Relaxed point defects in LaMg6Ga2 (P4/mmm)

Each is one defect in a periodic cell, named by the atoms that it adds and removes. Nearby atoms may have rearranged, and its site needn't be the most stable one. Unless it was free, the lattice is the bulk crystal's, which may come from another functional.

One interstitial F atom (FGa16La8Mg48), relaxed in r2SCAN with the lattice free:
73
Lattice="-8.9492 -8.9492 0 8.9467 0.0026 -10.2796 17.8972 -17.8972 -20.5515" pbc="T T T"
Mg 15.634 -24.592 -25.716
Mg 17.862 -22.348 -25.722
Mg 20.107 -20.119 -25.716
Mg 22.343 -17.879 -25.716
Mg 13.395 -24.59 -23.451
Mg 20.104 -17.881 -23.451
Mg 17.868 -15.642 -23.456
Mg 20.106 -13.404 -23.456
Mg 15.635 -22.362 -23.442
Mg 13.4 -20.133 -23.435
Mg 17.876 -20.121 -23.442
Mg 15.647 -17.886 -23.435
Ga 11.15 -24.585 -21.842
Ga 11.16 -20.122 -21.822
Ga 15.642 -20.128 -21.811
Ga 15.637 -15.645 -21.822
La 13.39 -22.358 -20.58
La 13.4 -17.886 -20.586
La 17.872 -17.876 -20.58
La 17.867 -13.403 -20.596
Ga 11.16 -20.12 -19.34
Ga 11.163 -15.648 -19.336
Ga 15.635 -15.646 -19.34
Ga 15.644 -11.18 -19.349
Mg 6.686 -22.36 -17.716
Mg 8.925 -20.121 -17.716
Mg 6.701 -17.897 -17.718
Mg 11.162 -17.886 -17.714
Mg 8.927 -15.649 -17.713
Mg 13.401 -15.648 -17.714
Mg 11.163 -13.413 -17.713
Mg 13.411 -11.187 -17.718
F 12.278 -7.815 -16.526
Mg 6.697 -20.132 -15.441
Mg 4.515 -17.95 -15.379
Mg 8.929 -17.889 -15.437
Mg 6.703 -15.639 -15.436
Mg 11.162 -15.647 -15.448
Mg 8.924 -13.41 -15.44
Mg 13.403 -13.415 -15.437
Mg 11.153 -11.189 -15.436
Mg 4.462 -15.636 -13.152
Mg 6.69 -13.407 -13.163
Mg 4.453 -11.174 -13.175
Mg 8.921 -11.176 -13.163
Mg 6.688 -8.938 -13.175
Mg 11.15 -8.948 -13.152
Mg 8.911 -6.706 -13.156
Mg 11.169 -4.448 -13.156
Ga 2.213 -15.648 -11.546
Ga 2.218 -11.157 -11.548
Ga 6.69 -11.176 -11.547
Ga 6.672 -6.703 -11.548
La 4.447 -13.414 -10.293
La 4.456 -8.942 -10.342
La 8.929 -8.933 -10.293
La 8.923 -4.459 -10.308
Ga 2.227 -11.191 -9.062
Ga 2.202 -6.688 -9.108
Ga 6.705 -6.713 -9.062
Ga 6.686 -2.223 -9.054
Mg 2.157 -8.95 -7.5
Mg -0.04 -6.682 -7.452
Mg 4.464 -6.643 -7.5
Mg 2.196 -4.446 -7.452
Mg -2.254 -13.414 -7.434
Mg -0.021 -11.181 -7.434
Mg -2.262 -8.933 -7.44
Mg 4.447 -2.223 -7.44
Mg -2.26 -11.175 -5.163
Mg -0.046 -8.951 -5.151
Mg 4.465 -4.44 -5.151
Mg 2.16 -6.645 -5.082
